Relaxed structures: amorphous SiO2/HfO2 with an oxide layer of 75% Cs and 25% Ca

Each slab has the added oxide between SiO2 below and HfO2 above. Learned potentials melted, quenched and relaxed it. DFT then relaxed only its middle, for up to 12 steps.

A slab (Ca2Cs6Hf24O101Si24), relaxed in r2SCAN:
157
Lattice="10.5 0 0 0 10.5 0 0 0 30" pbc="T T F"
O 2.317 4.683 5.277
O 10.159 4.002 5.44
O 4.77 3.497 5.471
O 4.715 6.122 5.548
O 7.372 3.883 5.829
Si 3.841 4.795 5.87
O 1.594 2.268 6.051
Si 1.159 3.825 6.066
O 6.919 7.622 6.082
O 6.469 1.469 6.303
O 2.811 0.039 6.423
Si 6.066 3.047 6.354
Si 8.874 3.632 6.391
O 8.157 9.908 6.424
Si 5.41 7.195 6.558
O 4.389 8.449 6.626
O 8.982 2.022 6.685
O 9.612 7.793 6.838
Si 7.846 0.887 6.98
Si 8.081 8.376 6.965
Si 2.26 1.358 7.2
Si 3.17 9.232 7.317
O 3.602 4.779 7.469
O 1.856 8.238 7.483
O 1.033 4.197 7.652
O 8.996 4.578 7.714
O 5.712 3.369 7.926
O 3.384 2.216 8.012
Si 0.318 7.854 7.959
O 5.585 6.609 8.073
O 1.217 0.791 8.303
Si 4.162 3.597 8.411
O 7.567 8.204 8.525
O 7.768 0.681 8.566
Si 10.361 4.846 8.566
O 0.245 6.421 8.732
O 3.718 9.927 8.693
O 10.392 9.069 8.935
Si 6.698 6.966 9.212
Si 0.518 10.477 9.477
O 7.607 5.674 9.641
Si 8.241 1.336 9.968
O 7.999 2.938 9.985
O 4.077 3.733 10.006
O 9.994 4.438 10.075
O 9.816 0.84 10.162
Si 3.371 10.199 10.276
Si 8.36 4.463 10.456
O 6.044 7.572 10.523
O 1.716 10.159 10.521
O 3.93 1.14 10.671
O 7.413 0.717 11.211
O 3.939 9.007 11.164
Si 4.131 2.658 11.313
Si 4.978 7.879 11.748
O 5.691 2.661 11.833
Cs 1.817 5.491 11.875
O 8.177 4.802 12.004
Cs 8.79 8.555 12.076
Si 6.797 1.661 12.443
O 3.065 3.03 12.388
O 4.301 6.642 12.398
O 5.993 8.674 12.778
Cs 0.771 1.417 13.015
O 8.075 2.429 13.042
Si 8.623 3.973 13.42
O 6.157 0.67 13.532
O 10.198 3.999 13.538
Si 5.814 9.675 14.047
O 4.304 9.557 14.574
O 7.832 4.512 14.699
O 9.839 10.064 14.956
Cs 5.41 6.218 15.052
O 6.933 9.162 15.106
Cs 10.128 6.581 15.312
O 2.001 9.574 15.734
Cs 2.451 3.326 15.792
Si 3.63 9.875 16.071
Si 0.5 10.08 16.109
Hf 8.179 9.953 16.438
O 3.924 0.876 16.486
O 7.597 1.214 16.559
Ca 8.485 3.282 16.591
O 0.508 1.091 16.734
O 10.26 4.502 16.973
O 4.334 8.758 17.03
O 10.147 9.066 17.117
Ca 5.581 1.411 17.943
O 7.192 9.466 18.202
O 6.933 3.567 18.367
O 4.171 6.386 18.459
O 9.448 6.76 18.537
O 1.549 3.213 18.61
O 6.648 6.6 18.611
O 1.412 6.661 18.629
O 1.685 9.976 18.638
Hf 0.593 1.349 18.733
Hf 5.344 8.286 18.73
O 4.319 3.138 18.785
Hf 0.161 4.971 18.776
O 9.518 2.61 18.97
Hf 0.168 8.39 19.046
Hf 5.412 4.884 19.069
O 4.69 10.346 19.3
O 9.703 10.48 19.337
Hf 7.989 3.197 20.063
Hf 2.841 3.287 20.131
Hf 2.837 6.558 20.079
Hf 8.092 6.638 20.058
Hf 7.938 9.97 20.126
O 9.196 4.88 20.208
Hf 2.974 9.955 20.153
O 4.018 8.178 20.264
O 7.114 1.341 20.482
O 1.902 1.367 20.489
O 9.219 8.325 20.459
O 1.513 4.856 20.58
O 4.042 4.931 20.562
O 6.719 4.862 20.638
O 1.534 8.331 20.632
O 6.689 8.358 20.572
O 2.726 3.099 22.261
O 7.977 3.096 22.264
O 2.721 6.606 22.259
O 7.973 6.595 22.263
O 2.728 10.097 22.256
O 7.979 10.09 22.265
O 0.201 3.099 22.453
O 5.453 3.097 22.458
O 0.197 6.6 22.452
O 5.448 6.597 22.455
O 0.202 10.098 22.451
O 5.453 10.097 22.457
Hf 1.318 1.348 22.742
Hf 6.565 4.849 22.749
Hf 1.315 4.851 22.743
Hf 1.317 8.349 22.741
Hf 6.567 8.347 22.748
Hf 6.568 1.346 22.75
Hf 3.981 3.096 23.845
Hf 9.233 3.096 23.845
Hf 3.978 6.599 23.843
Hf 9.231 6.597 23.845
Hf 3.981 10.096 23.842
Hf 9.236 10.094 23.844
O 2.689 1.35 24.213
O 7.942 1.349 24.22
O 7.939 4.849 24.218
O 2.686 4.853 24.214
O 7.939 8.346 24.221
O 2.688 8.353 24.214
O 5.13 1.346 24.271
O 10.382 1.346 24.265
O 5.126 4.848 24.271
O 10.38 4.848 24.268
O 5.129 8.345 24.27
O 10.382 8.348 24.268

A slab (Ca2Cs6Hf24O101Si24), relaxed in r2SCAN:
157
Lattice="10.5 0 0 0 10.5 0 0 0 30" pbc="T T F"
O 1.498 8.148 5.145
O 9.318 9.075 5.247
O 4.139 8.991 5.274
O 6.758 9.815 5.514
O 3.448 6.298 5.564
Si 2.994 7.885 5.748
Si 0.307 8.926 5.936
O 0.81 10.486 6.039
Si 5.265 9.789 6.2
Si 8.231 9.89 6.173
O 5.073 0.924 6.375
O 8.931 0.849 6.564
O 4.364 3.748 6.605
O 0.397 2.699 6.817
Si 3.603 5.219 6.825
Si 0.012 1.104 6.927
Si 4.455 2.186 7.212
O 2.082 4.79 7.256
O 2.952 1.601 7.41
O 2.825 8.132 7.355
O 10.45 8.149 7.354
O 5.263 8.869 7.578
O 8.076 9.159 7.606
Si 1.056 3.74 7.926
O 4.382 6.175 7.933
O 8.307 6.559 8.025
Si 4.171 7.804 8.214
Si 9.045 8.014 8.184
O 0.596 0.721 8.425
O 5.297 2.321 8.611
Si 2.056 1.378 8.743
O 6.665 4.502 8.726
O 10.365 4.466 8.732
O 1.754 2.913 9.137
Si 7.46 5.84 9.253
Cs 8.527 1.584 9.384
Si 5.606 3.522 9.709
O 3.847 8.211 9.724
O 9.384 8.31 9.739
O 2.84 0.633 9.903
O 6.569 7.137 9.853
Si 10.087 4.677 10.332
O 4.538 4.345 10.441
O 8.56 5.283 10.373
O 6.264 9.948 10.632
O 6.351 2.369 10.74
O 0.651 5.721 10.896
Si 6.432 8.311 11.022
O 10.294 3.309 11.207
Si 3.601 8.228 11.319
Si 9.286 8.572 11.339
Si 6.02 0.925 11.438
Si 2.948 0.658 11.526
O 9.297 10.164 11.591
O 2.614 7.082 11.797
O 5.106 8.02 11.932
O 7.811 8.084 11.859
O 2.892 9.576 11.895
O 4.473 1.068 11.952
O 1.723 1.547 12.115
Si 1.096 6.656 12.126
O 10.496 7.865 12.132
Si 0.432 2.517 12.534
O 7.144 0.892 12.596
Si 8.674 0.396 12.951
O 9.669 1.669 13.069
O 1.135 6.001 13.574
O 0.845 3.512 13.7
Cs 5.771 3.387 14.133
O 8.601 9.938 14.185
Si 1.657 4.698 14.504
O 3.194 4.422 14.66
Cs 3.762 7.39 14.935
Cs 8.765 6.801 15.059
O 1.177 5.189 15.969
Hf 8.432 10.267 16.22
O 8.118 1.78 16.294
O 10.315 9.512 16.319
O 6.348 10.279 16.406
Cs 2.582 0.092 16.538
O 4.877 2.386 16.629
O 5.777 7.061 16.663
O 0.951 2.374 16.831
Ca 3.045 3.571 17.148
O 9.515 4.514 17.173
O 8.132 8.537 17.282
Si 0.365 5.344 17.416
Hf 9.682 2.464 17.519
Hf 6.328 1.69 17.657
O 0.187 6.912 17.666
Hf 6.118 8.655 17.756
Ca 6.484 5.474 18.159
Hf 10.1 8.766 18.167
O 9.192 0.393 18.306
O 7.376 3.294 18.392
O 1.37 4.743 18.572
O 4.403 9.391 18.645
O 4.517 4.519 18.755
O 6.675 0.022 18.901
O 1.248 9.518 18.98
O 4.887 1.794 19.504
O 9.976 2.745 19.472
O 6.263 7.42 19.454
O 8.285 5.696 19.628
O 1.995 1.993 19.927
O 8.904 8.485 19.877
Cs 3.017 7.123 20.068
Hf 4.982 10.422 20.216
Hf 8.257 0.187 20.312
Hf 1.163 3.742 20.318
Hf 8.293 3.714 20.288
Hf 4.754 3.592 20.401
Hf 1.422 0.234 20.517
O 7.501 1.932 20.623
Hf 7.745 7.189 20.702
O 6.439 4.47 21.045
O 2.998 4.305 21.076
O 3.154 9.946 21.086
O 10.087 10.34 21.135
O 10.038 4.483 21.179
O 6.64 9.623 21.155
O 1.308 0.739 22.739
O 4.793 0.732 22.733
O 8.313 0.734 22.738
O 1.309 5.988 22.733
O 4.809 5.984 22.736
O 8.291 5.987 22.738
O 1.303 3.465 22.936
O 4.802 3.455 22.92
O 8.297 3.461 22.926
O 1.308 8.711 22.925
O 4.806 8.707 22.928
O 8.309 8.711 22.936
Hf 3.056 4.578 23.217
Hf 6.548 4.581 23.221
Hf 10.05 4.576 23.219
Hf 3.057 9.829 23.219
Hf 6.556 9.822 23.217
Hf 10.059 9.83 23.225
Hf 1.304 1.992 24.322
Hf 4.8 1.991 24.314
Hf 8.3 1.994 24.316
Hf 1.308 7.245 24.316
Hf 4.805 7.241 24.32
Hf 8.304 7.24 24.322
O 3.052 0.701 24.694
O 6.55 0.7 24.681
O 10.058 0.702 24.696
O 3.057 3.143 24.745
O 6.547 3.141 24.745
O 10.046 3.142 24.744
O 6.55 5.949 24.699
O 3.057 5.951 24.688
O 10.053 5.951 24.685
O 3.055 8.393 24.746
O 6.554 8.391 24.747
O 10.06 8.391 24.748

A slab (Ca2Cs6Hf24O101Si24), relaxed in r2SCAN:
157
Lattice="10.5 0 0 0 10.5 0 0 0 30" pbc="T T F"
O 9.98 6.447 5.224
O 8.835 9.25 5.244
O 1.002 4.284 5.57
O 8.344 1.584 5.651
Si 9.176 7.733 5.862
O 4.013 0.08 6.025
O 3.7 4.014 5.987
O 8.813 4.104 5.965
O 5.351 8.254 6.018
O 2.123 1.965 6.09
Si 10.143 5.045 6.064
O 7.734 7.048 6.054
Si 8.335 0.041 6.173
O 6.27 3.27 6.236
Si 2.203 3.553 6.396
O 1.362 9.98 6.449
Si 7.845 2.907 6.486
O 6.756 10.362 6.513
O 5.545 5.747 6.606
Si 5.262 9.753 6.641
Si 2.582 0.539 6.678
Si 6.294 7.138 6.735
Si 5.084 4.227 6.804
O 10.095 8.07 7.159
O 9.394 0.018 7.428
Si 0.196 9.522 7.514
O 10.331 5.324 7.666
O 1.98 3.914 7.984
O 7.871 2.614 8.101
O 4.989 9.603 8.229
O 2.798 0.661 8.277
O 6.611 7.559 8.283
O 4.756 4.007 8.373
Si 0.583 4.335 8.713
O 10.26 2.956 8.886
O 0.914 9.46 8.963
Si 5.893 8.672 9.231
Si 8.797 2.585 9.413
Si 2.002 0.004 9.607
O 8.673 1.042 9.756
Si 4.553 3.675 9.931
O 0.925 5.172 10.037
O 7.16 9.373 9.981
O 4.987 7.958 10.337
O 4.22 2.13 10.498
O 3.5 4.736 10.482
O 3.063 9.68 10.479
O 1.015 0.843 10.599
Si 7.842 0.125 10.749
O 8.546 3.503 10.72
O 5.967 3.652 10.781
Cs 9.108 7.046 10.781
O 2.516 7.135 10.846
Si 2.216 5.551 10.989
Si 3.615 8.31 11.168
O 6.58 0.943 11.366
Si 5.561 2.211 11.504
O 9.061 10.175 11.724
Si 0.017 0.565 11.925
O 10.047 2.085 12.314
Si 9.002 3.327 12.312
O 1.837 5.104 12.471
O 9.715 4.701 12.736
O 3.877 8.484 12.72
O 5.263 2.33 13.079
O 0.813 10.364 13.065
O 7.768 2.949 13.267
O 0.233 7.062 13.262
Si 0.516 5.504 13.455
Ca 1.768 8.598 13.841
O 5.984 4.805 14.008
Cs 2.228 2.385 14.148
Si 6.321 3.283 14.064
Ca 5.197 9.73 14.239
O 3.206 10.261 14.831
O 0.86 4.937 14.872
Cs 7.835 6.552 15.361
O 6.256 2.535 15.491
Cs 3.815 5.719 15.587
O 5.739 8.512 15.903
O 2.121 8.406 16.294
Si 2.709 9.964 16.308
O 1.666 0.509 16.944
Cs 10.077 4.059 17.134
O 6.486 0.504 17.321
O 5.951 4.614 17.469
O 3.827 10.021 17.489
Cs 9.336 0.188 17.622
Hf 6.081 2.482 17.551
Hf 5.766 9.252 17.769
Hf 2.252 7.793 18.253
O 1.679 5.956 18.465
O 7.155 7.795 18.525
O 1.519 2.576 18.611
O 7.717 2.72 18.605
O 4.367 7.49 18.623
O 4.332 2.205 18.653
Hf 2.594 0.907 18.817
O 0.44 8.282 18.825
Hf 5.935 5.926 18.916
O 2.617 9.382 19.713
O 5.41 9.767 19.782
O 0.752 0.537 19.865
O 7.574 5.387 19.926
O 4.637 5.018 19.984
O 10.073 4.286 20.07
Hf 1.017 5.717 20.339
O 8.996 9.446 20.347
Hf 7.967 7.786 20.425
Hf 0.769 2.62 20.451
Hf 4.183 3.234 20.511
Hf 7.973 3.417 20.456
Hf 4.304 8.43 20.54
Hf 0.455 9.201 20.552
O 2.201 4.234 20.759
O 2.721 1.733 20.929
O 6.082 2.571 20.924
O 9.38 2.029 21.039
O 9.769 7.007 20.997
O 2.385 7.194 20.962
O 6.006 7.289 20.988
O 0.776 3.181 22.628
O 4.274 3.18 22.631
O 7.779 3.184 22.633
O 0.78 8.43 22.64
O 4.289 8.434 22.639
O 7.785 8.435 22.643
O 0.781 0.656 22.822
O 4.28 0.658 22.828
O 7.781 0.661 22.835
O 0.78 5.91 22.826
O 4.28 5.91 22.826
O 7.78 5.911 22.833
Hf 2.529 1.775 23.113
Hf 6.029 1.776 23.119
Hf 9.532 1.776 23.116
Hf 2.531 7.026 23.121
Hf 6.032 7.027 23.125
Hf 9.532 7.029 23.126
Hf 0.778 4.439 24.211
Hf 4.277 4.44 24.212
Hf 7.779 4.441 24.217
Hf 0.782 9.694 24.218
Hf 4.282 9.692 24.22
Hf 7.782 9.693 24.224
O 2.529 0.343 24.644
O 6.029 0.343 24.648
O 9.535 0.344 24.645
O 2.527 3.15 24.581
O 6.028 3.15 24.586
O 9.529 3.152 24.585
O 2.529 5.59 24.642
O 6.026 5.59 24.648
O 9.531 5.591 24.646
O 2.534 8.401 24.59
O 6.032 8.403 24.595
O 9.532 8.402 24.598

A slab (Ca2Cs6Hf24O101Si24), relaxed in r2SCAN:
157
Lattice="10.5 0 0 0 10.5 0 0 0 30" pbc="T T F"
O 6.786 10.088 5.216
O 1.712 0.873 5.344
O 9.535 0.22 5.421
O 4.285 0.281 5.409
O 4.627 8.132 5.475
O 4.343 5.45 5.722
O 7.779 2.079 5.775
O 3.583 2.873 5.768
O 2.183 6.984 5.79
Si 5.308 9.598 5.826
Si 8.001 0.454 5.954
Si 3.167 1.306 5.976
O 9.868 6.897 6.1
Si 0.483 0.132 6.155
Si 3.774 6.914 6.186
O 8.024 4.979 6.367
O 0.832 9.074 6.429
Si 4.42 4.039 6.55
Si 0.841 7.464 6.578
Si 7.532 3.424 6.699
O 5.934 3.531 6.757
Si 8.569 6.41 6.989
O 7.524 7.674 7.231
O 5.565 9.463 7.423
O 7.997 10.326 7.483
O 0.487 0.898 7.602
O 3.092 1.121 7.582
O 3.866 6.94 7.831
Si 7.041 9.083 7.985
O 8.294 2.97 8.05
O 3.903 4.361 8.065
O 1.005 6.893 8.102
Si 1.804 0.98 8.547
O 9.058 6.115 8.5
O 0.207 4.351 8.882
Si 3.947 5.738 8.938
Si 9.048 4.446 9.042
Si 0.927 5.797 9.299
O 2.433 10.133 9.388
O 7.066 8.825 9.54
O 2.512 5.632 9.71
O 1.597 2.004 9.807
O 4.999 6.205 10.038
Cs 9.192 1.253 10.368
O 8.287 4.179 10.366
O 0.088 6.302 10.552
O 5.155 10.153 10.64
Cs 5.756 3.019 10.716
Si 3.482 9.969 10.654
Si 6.446 9.162 11.002
O 3.4 8.354 11.09
Si 4.458 7.101 11.345
Si 2.056 2.098 11.433
O 3.099 0.802 11.566
O 2.729 3.593 11.638
O 5.832 7.861 11.768
O 7.72 9.712 11.794
Si 0.019 6.488 12.174
O 10.013 8.058 12.259
O 4.082 5.905 12.371
O 0.825 1.902 12.454
O 1.618 6.159 12.509
Si 2.717 4.969 12.688
Si 8.886 9.082 12.915
O 9.731 5.473 13.097
O 9.706 10.47 13.211
Si 0.276 1.05 13.892
Cs 7.017 5.87 13.871
O 8.036 8.389 14.015
O 2.638 4.341 14.125
Ca 0.4 4.174 14.562
O 1.494 0.42 14.659
O 9.906 2.158 14.726
Cs 3.268 8.827 15.813
Cs 3.905 2.453 16.086
Cs 9.141 9.341 16.313
O 9.22 5.884 16.424
Ca 8.441 2.362 16.718
O 7.097 4.335 16.907
O 0.903 4.488 16.873
O 6.922 0.833 17.005
O 6.897 7.146 17.014
O 0.988 7.306 17.024
Si 7.737 5.795 17.172
Si 0.203 5.916 17.154
O 0.001 2.232 18.726
O 5.275 9.312 18.673
O 2.516 2.305 18.829
O 5.277 2.421 18.76
O 7.936 5.758 18.816
O 10.476 5.852 18.779
O 2.528 9.398 18.825
Hf 6.527 0.575 18.884
O 7.831 2.447 18.903
O 5.369 5.801 18.892
O 7.797 9.301 18.905
O 0.052 9.428 18.878
O 2.48 5.817 18.952
Hf 1.291 4.003 19.117
Hf 6.441 7.676 19.068
Hf 6.43 4.039 19.211
Hf 1.284 7.699 19.165
Hf 1.209 0.6 19.3
Hf 3.939 9.367 20.33
Hf 3.925 2.324 20.358
Hf 9.149 2.325 20.394
Hf 3.915 5.842 20.368
Hf 9.123 9.361 20.395
O 5.015 0.59 20.486
O 10.307 4.085 20.526
Hf 9.164 5.848 20.454
O 5.013 7.629 20.567
O 10.294 7.577 20.578
O 10.31 0.618 20.73
O 5.014 4.062 20.681
O 2.501 0.601 20.846
O 7.783 0.61 20.761
O 2.488 4.029 20.8
O 7.748 4.143 20.84
O 7.741 7.519 20.78
O 2.511 7.641 20.812
O 3.648 2.345 22.501
O 8.899 2.341 22.497
O 3.649 5.844 22.499
O 8.898 5.84 22.497
O 3.648 9.342 22.5
O 8.898 9.339 22.498
O 1.12 2.341 22.696
O 6.371 2.34 22.695
O 1.121 5.843 22.694
O 6.37 5.84 22.693
O 1.121 9.343 22.695
O 6.369 9.341 22.693
Hf 2.233 0.592 22.984
Hf 7.483 0.591 22.98
Hf 2.233 4.094 22.984
Hf 7.484 4.091 22.98
Hf 2.235 7.593 22.983
Hf 7.483 7.591 22.98
Hf 4.898 2.341 24.085
Hf 10.146 2.34 24.083
Hf 4.897 5.84 24.083
Hf 10.146 5.84 24.083
Hf 4.897 9.34 24.084
Hf 10.147 9.34 24.084
O 0.791 0.59 24.507
O 3.599 0.594 24.458
O 6.042 0.59 24.506
O 8.849 0.593 24.455
O 0.79 4.091 24.506
O 3.599 4.097 24.459
O 6.042 4.09 24.505
O 8.849 4.092 24.456
O 0.791 7.591 24.507
O 3.6 7.594 24.459
O 6.043 7.59 24.503
O 8.849 7.591 24.455

A slab (Ca2Cs6Hf24O101Si24), relaxed in r2SCAN:
157
Lattice="10.5 0 0 0 10.5 0 0 0 30" pbc="T T F"
O 10.209 9.089 5.316
O 7.659 10.104 5.306
O 9.969 1.146 5.403
O 5.818 1.536 5.421
O 5.078 9.391 5.381
O 4.571 6.675 5.497
O 2.568 8.235 5.516
O 1.618 2.688 5.666
Si 9.177 10.267 5.836
Si 6.171 0 5.882
O 4.926 4.071 5.867
O 2.42 5.132 5.907
Si 4.148 8.184 5.97
Si 1.2 8.951 6.03
O 1.77 10.483 6.042
O 7.561 3.459 6.055
Si 0.911 1.338 6.172
Si 6.017 2.934 6.26
Si 4.015 5.354 6.285
Si 1.333 4.062 6.501
O 10.188 4.301 6.508
Si 8.727 3.839 7.145
O 0.701 8.116 7.334
O 6.209 0.022 7.512
O 9.097 10.41 7.476
O 4.386 8.223 7.593
O 0.667 1.459 7.772
O 5.759 2.565 7.831
O 4.184 5.686 7.894
O 1.819 3.884 8.022
O 8.077 5.046 8.006
O 8.884 2.545 8.118
Si 9.695 1.157 8.362
Si 5.887 1.155 8.622
Si 4.749 7.035 8.653
O 6.361 6.863 8.863
Si 0.97 7.788 8.869
O 1.327 6.215 9.09
O 2.155 8.843 9.248
Si 7.243 5.581 9.338
Si 1.674 4.676 9.409
O 4.522 0.912 9.473
O 7.093 1.062 9.642
O 9.91 0.811 9.934
O 10.264 8.101 9.883
O 6.406 4.45 10.037
O 4.103 7.471 10.129
Ca 7.885 2.902 10.26
O 0.699 3.666 10.328
O 8.392 6.088 10.387
O 2.869 4.528 10.537
Si 2.971 8.583 10.618
Si 4.103 0.952 11.038
O 2.828 1.948 11.091
Si 2.018 3.315 11.308
O 3.647 9.874 11.316
Si 9.937 0.605 11.544
Si 0.125 8.091 11.474
O 1.773 8.066 11.642
Cs 6.794 9.036 11.625
O 8.678 1.536 12.05
Si 8.608 5.883 11.999
O 9.936 9.517 11.964
O 5.202 1.402 12.131
O 8.794 4.195 12.169
O 10.035 6.776 12.203
O 0.665 1.255 12.338
O 1.65 3.529 12.868
Cs 4.937 4.953 12.854
O 7.545 6.405 13.003
Si 8.569 2.842 13.084
Si 0.883 2.274 13.637
O 7.069 2.739 13.623
Si 5.87 1.469 13.729
O 6.586 0.105 14.05
O 9.837 2.758 14.085
O 4.795 2.064 14.738
O 1.582 1.594 14.832
O 4.141 5.995 15.323
Cs 9.677 6.368 15.487
Cs 4.246 9.042 15.496
Cs 9.557 0.174 16.054
Ca 3.207 1.944 16.293
Cs 6.735 3.791 16.854
O 2.237 4.011 16.94
Hf 3.364 5.703 16.951
O 7.487 6.606 17.148
O 2.018 7.126 17.102
O 2.235 0.182 17.261
O 4.933 6.024 18.326
O 5.167 1.612 18.419
O 8.001 1.646 18.356
O 0.06 2.077 18.503
O 10.414 5.568 18.539
O 5.354 9.105 18.515
O 7.951 9.183 18.517
Hf 6.714 7.447 18.593
Hf 1.154 3.82 18.67
O 0.327 9.064 18.745
Hf 1.423 0.503 18.931
Hf 1.237 7.214 18.932
Hf 6.725 0.299 18.958
O 2.486 2.424 19.252
O 2.419 5.296 19.328
Hf 9.115 2.067 20.034
O 8.124 3.857 20.018
O 2.896 7.635 19.962
Hf 4.212 1.965 20.088
O 8.107 7.138 20.05
Hf 9.28 9.094 20.138
O 2.968 0.124 20.15
Hf 9.224 5.448 20.227
Hf 4.168 5.703 20.172
Hf 4.222 9.076 20.193
O 8.057 0.3 20.512
O 4.939 3.853 20.53
O 0.052 0.33 20.611
O 0.17 3.82 20.596
O 5.417 7.318 20.637
O 5.461 0.309 20.665
O 0.075 7.29 20.669
O 4.183 2.065 22.29
O 9.432 2.063 22.286
O 4.186 5.563 22.289
O 9.437 5.566 22.288
O 4.185 9.066 22.29
O 9.435 9.067 22.289
O 1.46 2.065 22.488
O 6.711 2.063 22.485
O 1.464 5.563 22.486
O 6.713 5.564 22.483
O 1.463 9.065 22.486
O 6.712 9.064 22.492
Hf 0.35 0.313 22.771
Hf 5.6 0.314 22.775
Hf 0.35 3.814 22.773
Hf 5.599 3.814 22.772
Hf 0.352 7.314 22.772
Hf 5.601 7.314 22.774
Hf 2.935 2.064 23.877
Hf 8.187 2.063 23.873
Hf 2.938 5.562 23.876
Hf 8.186 5.563 23.874
Hf 2.937 9.064 23.875
Hf 8.19 9.063 23.877
O 4.233 0.316 24.248
O 9.485 0.315 24.245
O 4.233 3.813 24.246
O 9.482 3.813 24.243
O 4.234 7.312 24.246
O 9.484 7.315 24.244
O 1.792 0.314 24.299
O 7.044 0.316 24.301
O 1.791 3.814 24.301
O 7.041 3.814 24.296
O 1.793 7.315 24.298
O 7.043 7.311 24.3

A slab (Ca2Cs6Hf24O101Si24), relaxed in r2SCAN:
157
Lattice="10.5 0 0 0 10.5 0 0 0 31" pbc="T T F"
O 7.376 3.233 5.482
O 6.539 0.26 5.89
Si 7.037 1.801 6.267
O 9.09 5.178 6.382
O 6.461 5.6 6.436
Si 7.638 4.477 6.523
O 8.537 1.467 6.795
O 4.227 7.091 6.896
O 10.352 9.984 6.852
O 5.668 2.308 7.007
O 6.605 8.215 6.955
O 0.634 2.072 7.075
O 10.481 7.232 7.11
Si 6.073 9.755 7.107
O 4.453 9.65 7.244
Si 5.798 6.813 7.265
Si 9.944 0.983 7.381
O 2.06 8.692 7.377
O 3.15 3.108 7.472
O 0.946 4.693 7.484
Si 10.15 5.696 7.507
Si 0.469 8.68 7.627
Si 3.575 8.362 7.714
Si 1.544 3.213 7.813
O 7.687 3.846 8.021
Si 4.573 2.698 8.133
O 6.627 10.364 8.522
O 5.784 6.479 8.872
O 9.738 0.863 8.982
O 5.279 3.87 9.047
O 9.519 5.755 9.001
O 4.537 1.378 9.089
O 0.088 8.867 9.209
O 3.736 7.984 9.303
O 1.504 2.949 9.401
Si 6.876 3.673 9.405
Si 5.978 0.838 9.654
O 6.99 2.115 9.864
Si 10.491 10.325 9.996
Si 4.763 6.954 10.062
O 1.502 0.418 10.248
O 7.51 4.629 10.501
Si 8.886 5.515 10.459
Si 1.781 1.972 10.649
O 3.789 5.912 10.783
O 5.641 0.213 11.078
O 8.427 6.907 11.056
O 3.229 2.162 11.326
O 5.747 7.435 11.264
O 9.839 4.75 11.483
O 9.846 10.336 11.483
O 7.625 9.169 11.571
O 0.648 2.472 11.685
Si 7.234 7.652 11.844
O 1.853 4.876 12.06
Si 0.531 3.991 12.244
Si 3.341 5.508 12.301
Si 8.578 10.09 12.483
Si 5.951 0.458 12.673
O 4.316 4.235 12.686
O 7.592 0.854 12.808
Si 3.841 2.683 12.753
O 5.208 1.879 13.074
O 3.324 6.611 13.444
O 7.349 7.253 13.425
O 5.479 9.762 13.56
Cs 1.974 9.927 13.565
O 2.68 2.467 13.833
O 0.226 3.786 13.803
Cs 7.603 3.946 13.812
O 9.007 9.297 13.822
Si 8.553 7.829 14.532
O 9.849 6.924 14.623
Si 1.315 2.862 14.749
Ca 4.932 7.954 14.713
Ca 1.448 6.048 14.999
O 0.647 1.525 15.179
O 1.763 3.989 15.754
O 7.7 8.062 15.882
O 3.356 8.999 16.008
O 5.206 7.059 16.819
Cs 0.16 9.558 16.93
O 2.334 6.524 16.971
Cs 3.567 2.359 17.432
Hf 3.644 8.042 17.63
Cs 10.265 2.672 17.67
Hf 6.869 7.796 17.797
Cs 6.969 1.219 18.015
O 9.908 5.857 18.425
O 5.414 9.11 18.427
Hf 1.328 6.038 18.613
O 1.723 0.637 18.725
O 8.235 8.932 18.731
O 1.835 4.139 18.938
O 7.036 6.333 19.124
O 1.852 8.138 19.066
O 5.301 3.807 19.537
O 8.487 3.724 19.585
O 4.995 0.749 20.004
O 4.508 7.354 20.009
O 8.87 0.768 20.063
Hf 8.79 5.626 20.134
Hf 5.353 5.578 20.447
Hf 5.04 9.345 20.517
Hf 1.716 0.724 20.573
O 1.693 6.098 20.608
Hf 8.742 9.378 20.589
O 9.834 7.512 20.656
O 0.432 2.245 20.854
Hf 1.733 3.93 20.912
O 3.007 2.224 20.985
Hf 5.069 2.49 21.013
Hf 1.33 7.995 21.009
Hf 8.835 2.523 21.068
O 6.88 9.524 21.328
O 3.126 9.68 21.289
O 0.228 9.839 21.336
O 6.938 2.106 21.449
O 10.22 4.641 21.398
O 3.7 4.691 21.438
O 7.039 5.245 21.442
O 8.688 3.383 23.049
O 5.194 8.63 23.049
O 1.691 3.378 23.055
O 5.185 3.379 23.053
O 1.685 8.629 23.051
O 8.684 8.631 23.052
O 5.19 0.654 23.245
O 8.688 0.659 23.236
O 1.69 5.904 23.247
O 5.188 5.906 23.243
O 8.687 5.907 23.244
O 1.687 0.654 23.251
Hf 3.438 4.789 23.539
Hf 6.937 4.791 23.534
Hf 10.437 4.792 23.534
Hf 3.437 10.041 23.534
Hf 6.94 10.039 23.534
Hf 10.435 10.041 23.535
Hf 1.688 2.127 24.639
Hf 5.19 2.123 24.636
Hf 8.688 2.125 24.631
Hf 1.688 7.375 24.635
Hf 5.189 7.375 24.634
Hf 8.687 7.376 24.635
O 3.437 3.417 25.013
O 6.936 3.416 25.005
O 10.436 3.419 25.006
O 3.438 8.668 25.003
O 6.937 8.667 25.01
O 10.433 8.668 25.007
O 3.439 0.976 25.062
O 6.942 0.974 25.059
O 10.433 0.977 25.062
O 3.439 6.227 25.062
O 6.936 6.225 25.061
O 10.437 6.227 25.06
